MoW2Rh5 (Amm2)

This crystal was derived from Mo3Rh5 (Amm2; itself a constructed crystal) by replacing 66.7% of the Mo by W in an ordered pattern.

r2SCAN: meta-GGA DFT, gave the structure
HISS+SOC: hybrid DFT, relaxed for itself
PBEsol: plane-wave DFT, relaxed for itself
MACE-MPA-0: machine-learned potential, relaxed for itself

Computing times, on virtual CPUs of a shared AMD EPYC server
Method | k-points | One run
r2SCAN | 9×9×9 | 2.3 min on 1 CPU
PBEsol | 9×9×9 | 1.7 min on 1 CPU
HISS+SOC | 7×7×7 | 4.6 min on 16 CPUs
MACE-MPA-0 | n/a | under 1 s on 1 CPU
One run is the wall time to compute the 8-atom cell from scratch, at fixed geometry with those k-points, plus any analysis of its bands, orbitals and charges, which differs between methods.

HISS+SOC tends to make a metal's bands too wide and its moments too large, so a GGA is often nearer to measurement. HISS is a doubly range-separated hybrid on PBE, with exact exchange only at middle range. The density of states is a broadened average over interpolated bands, and can be 20% or more from the value at the Fermi level itself.

Property | r2SCAN | HISS+SOC | PBEsol | MACE-MPA-0
Formation energy (eV/atom) | −0.208 | n/a | −0.237 | −0.221
Volume per atom (Å³) | 14.30 | 13.97 | 14.11 | 14.61
Bulk modulus (GPa) | n/a | n/a | 313 | 306
Density of states within 0.4 eV of E_F (states/eV per atom) | 0.73 | 0.46 | 0.76 | n/a
Shear modulus (GPa) | n/a | n/a | 163 | 142
Debye temperature from elasticity (K) | n/a | n/a | 462 | 435

It has no band gap in r2SCAN. It has none in HISS+SOC either.

At 0 K, r2SCAN finds no imaginary vibration at the zone centre. Its r2SCAN energy of mixing from Mo3Rh5 and W3Rh5 in the Amm2 structure is −7 meV/atom.

data_MoW2Rh5
_symmetry_space_group_name_H-M 'Amm2'
_symmetry_Int_Tables_number 38
_cell_length_a 4.38
_cell_length_b 5.462
_cell_length_c 9.566
_cell_angle_alpha 90
_cell_angle_beta 90
_cell_angle_gamma 90
loop_
_atom_site_label
_atom_site_fract_x
_atom_site_fract_y
_atom_site_fract_z
W1 0 0 0.0004
Mo1 0 0 0.5055
W2 0.5 0 0.3337
Rh1 0.5 0 0.8365
Rh2 0 0.2514 0.2556
Rh3 0.5 0.2475 0.0867